Relaxed surfaces of Y3Ni4 (Cmcm)

Miller indices refer to the conventional cell with roughly a = 4.1 Å, b = 9.8 Å, c = 13.0 Å. A slab's termination, or an adsorbate's site, needn't be the most stable one. Unless it was free, the lattice is the bulk crystal's, which may come from another functional.

A (010) slab (24 Ni and 18 Y atoms), relaxed in r2SCAN:
42
Lattice="4.0417 0 0 0 12.9336 0 0 0 30.5498" pbc="T T F"
Y 0 1.268 8.057
Y 0 5.199 8.057
Ni 2.021 3.233 8.664
Ni 2.021 1.059 9.863
Ni 2.021 5.407 9.863
Y 0 9.7 10.253
Ni 0 0.013 10.593
Y 0 3.233 10.611
Ni 0 6.454 10.593
Ni 2.021 7.589 11.013
Ni 2.021 11.811 11.013
Ni 2.021 9.7 12.244
Y 2.021 1.279 12.619
Y 2.021 5.187 12.619
Y 0 7.829 13.084
Y 0 11.572 13.084
Ni 0 3.233 13.427
Ni 0 1.081 14.64
Ni 0 5.386 14.64
Y 2.021 9.7 15.211
Ni 2.021 0 15.275
Y 2.021 3.233 15.339
Ni 2.021 6.467 15.275
Ni 0 7.548 15.91
Ni 0 11.853 15.91
Ni 0 9.7 17.122
Y 0 1.362 17.466
Y 0 5.105 17.466
Y 2.021 7.746 17.931
Y 2.021 11.654 17.931
Ni 2.021 3.233 18.306
Ni 2.021 1.122 19.537
Ni 2.021 5.345 19.537
Y 0 9.7 19.939
Ni 0 6.48 19.957
Ni 0 12.921 19.957
Y 0 3.233 20.297
Ni 2.021 7.526 20.687
Ni 2.021 11.874 20.687
Ni 2.021 9.7 21.886
Y 0 7.735 22.493
Y 0 11.665 22.493

A (021) slab (48 Ni and 36 Y atoms), relaxed in r2SCAN:
84
Lattice="8.0834 0 0 2.0208 13.8159 0 0 0 28.9435" pbc="T T F"
Ni 8.084 0.016 8.114
Y 2.027 6 8.059
Y 6.056 5.99 8.054
Y 6.061 10.615 8.811
Y 2.021 10.692 8.814
Y 1.893 2.146 8.886
Y 6.189 2.144 8.888
Ni 3.998 12.95 8.912
Ni 8.127 12.954 8.913
Ni 4.041 4.208 9.208
Ni 8.083 4.252 9.224
Ni 4.044 6.613 9.732
Ni 8.08 6.638 9.721
Ni 2.021 7.84 10.126
Ni 6.061 7.85 10.114
Ni 4.035 9.045 10.176
Ni 8.089 9.055 10.178
Ni 4.077 11.445 10.645
Ni 8.047 11.451 10.645
Y 6.06 13.655 10.592
Y 2.023 13.644 10.707
Ni 4.041 2.528 10.995
Ni 8.083 2.574 11.081
Y 2.03 4.729 11.063
Y 6.053 4.728 11.062
Ni 2.027 1.804 12.105
Ni 6.055 1.81 12.109
Y 2.02 9.994 12.073
Y 6.063 9.981 12.064
Y 4.036 7.268 12.417
Y 8.089 7.266 12.411
Ni 4.043 0.979 13.131
Ni 8.081 1.009 13.177
Y 4.067 12.552 13.296
Y 8.058 12.56 13.293
Y 4.042 3.666 13.705
Y 8.083 3.683 13.716
Ni 2.025 5.714 13.835
Ni 6.059 5.709 13.816
Ni 2.021 8.184 14.241
Ni 6.062 8.188 14.243
Ni 4.042 9.471 14.474
Ni 8.083 9.47 14.47
Ni 2.021 10.757 14.702
Ni 6.063 10.752 14.701
Ni 2.017 13.226 15.108
Ni 6.066 13.232 15.128
Y 2.021 1.442 15.228
Y 6.062 1.459 15.238
Y 8.058 6.388 15.648
Y 4.067 6.38 15.65
Ni 2.023 4.115 15.766
Ni 6.061 4.146 15.813
Y 4.036 11.674 16.533
Y 8.089 11.673 16.527
Ni 4.049 3.315 16.834
Ni 8.077 3.321 16.839
Y 2.021 8.947 16.871
Y 6.063 8.96 16.879
Y 4.051 0.396 17.881
Y 8.075 0.396 17.881
Ni 2.021 2.551 17.862
Ni 6.063 2.596 17.949
Y 2.019 5.296 18.237
Ni 4.078 7.49 18.299
Ni 8.048 7.495 18.298
Y 6.065 5.286 18.352
Ni 4.036 9.886 18.766
Ni 8.09 9.895 18.768
Ni 2.021 11.1 18.817
Ni 6.064 11.091 18.83
Ni 4.045 12.303 19.223
Ni 8.081 12.328 19.211
Ni 2.022 0.873 19.72
Ni 6.063 0.917 19.736
Ni 3.998 5.986 20.031
Ni 8.127 5.99 20.031
Y 3.915 2.98 20.056
Y 8.211 2.978 20.057
Y 2.021 8.249 20.129
Y 6.064 8.326 20.133
Ni 2.02 5.109 20.829
Y 2.015 12.941 20.885
Y 6.069 12.95 20.889

A (011) slab (24 Ni and 18 Y atoms, net moment 1.6 μB), relaxed in r2SCAN:
42
Lattice="4.0417 0 0 0 16.1766 0 0 0 26.9191" pbc="T T F"
Y 0 12.788 7.858
Y 0 8.72 8.301
Y 0 0.399 8.523
Ni 0 3.016 8.548
Ni 2.021 14.627 9.145
Ni 2.021 2.688 9.628
Ni 2.021 12.196 9.566
Ni 2.021 9.749 9.785
Ni 2.021 7.348 9.947
Ni 0 10.971 9.905
Y 0 5.295 10.04
Ni 0 2.366 10.798
Y 0 13.757 10.987
Y 2.021 0.358 11.424
Y 0 8.327 11.598
Ni 2.021 6.273 12.18
Y 2.021 11.194 12.166
Y 2.021 3.629 12.441
Ni 0 1.543 13.034
Ni 0 15.21 13.319
Ni 0 5.836 13.46
Ni 2.021 13.924 13.46
Ni 0 12.639 13.601
Ni 0 10.129 13.885
Y 2.021 8.043 14.478
Ni 2.021 5.399 14.739
Y 2.021 0.478 14.753
Y 0 3.345 15.321
Y 2.021 11.314 15.495
Y 0 14.091 15.932
Ni 0 9.306 16.122
Y 0 6.376 16.879
Ni 0 0.701 17.014
Ni 2.021 4.324 16.973
Ni 2.021 1.923 17.134
Ni 2.021 8.984 17.291
Ni 2.021 15.652 17.353
Ni 2.021 13.221 17.774
Ni 0 8.656 18.371
Y 0 11.272 18.396
Y 0 2.951 18.618
Y 0 15.06 19.061

A (041) slab (40 Ni and 30 Y atoms, net moment 0.9 μB), relaxed in r2SCAN with the first 39 atoms held:
70
Lattice="4.0417 0 0 2.0208 26.3194 0 0 0 29.7994" pbc="T T F"
Y 4.042 1.004 11.895
Y 2.021 12.228 11.936
Ni 4.042 7.842 12.037
Ni 4.042 14.452 12.198
Y 4.042 20.843 12.425
Ni 2.021 9.046 12.512
Y 2.021 23.568 12.6
Ni 4.042 3.639 12.826
Ni 4.042 10.25 12.988
Y 2.021 5.864 13.089
Y 4.042 17.088 13.13
Ni 2.021 19.109 13.54
Ni 2.021 2.69 13.706
Ni 4.042 12.591 13.872
Y 2.021 14.612 14.282
Y 4.042 25.836 14.323
Ni 2.021 21.45 14.424
Ni 4.042 1.741 14.586
Y 4.042 8.132 14.812
Ni 4.042 22.654 14.9
Y 2.021 10.857 14.987
Ni 2.021 17.247 15.214
Ni 2.021 23.858 15.375
Y 4.042 4.376 15.517
Y 4.042 19.472 15.476
Ni 2.021 6.397 15.928
Ni 4.042 16.298 16.093
Ni 2.021 26.199 16.259
Y 2.021 1.901 16.67
Y 4.042 13.124 16.711
Ni 2.021 8.739 16.812
Ni 2.021 15.349 16.973
Y 2.021 21.74 17.199
Ni 4.042 9.943 17.287
Y 4.042 24.465 17.375
Ni 2.021 4.536 17.601
Ni 2.021 11.146 17.762
Y 4.042 6.761 17.863
Y 2.021 17.985 17.904
Y 2.021 20.072 7.96
Ni 2.021 2.014 8.253
Y 2.021 16.145 8.717
Ni 4.042 18.216 8.924
Ni 4.042 1.529 9.254
Y 2.021 24.836 9.456
Ni 4.042 20.604 9.682
Ni 2.021 0.574 10.006
Y 2.021 7.484 10.276
Ni 2.021 21.767 10.251
Y 2.021 3.581 10.45
Ni 4.042 16.277 10.513
Ni 4.042 22.936 10.545
Y 2.021 18.584 10.793
Ni 4.042 5.571 11.237
Ni 2.021 15.431 11.481
Ni 4.042 25.152 11.5
Ni 4.042 3.567 18.323
Ni 4.042 20.066 18.378
Ni 2.021 13.415 18.614
Y 4.042 0.439 19.016
Y 4.042 15.233 19.115
Ni 2.021 2.735 19.294
Ni 4.042 22.444 19.265
Y 4.042 11.469 19.526
Ni 2.021 23.664 19.546
Ni 4.042 24.771 20.13
Y 2.021 20.938 20.32
Ni 2.021 0.824 20.902
Y 4.042 2.888 21.093
Y 2.021 25.316 21.876
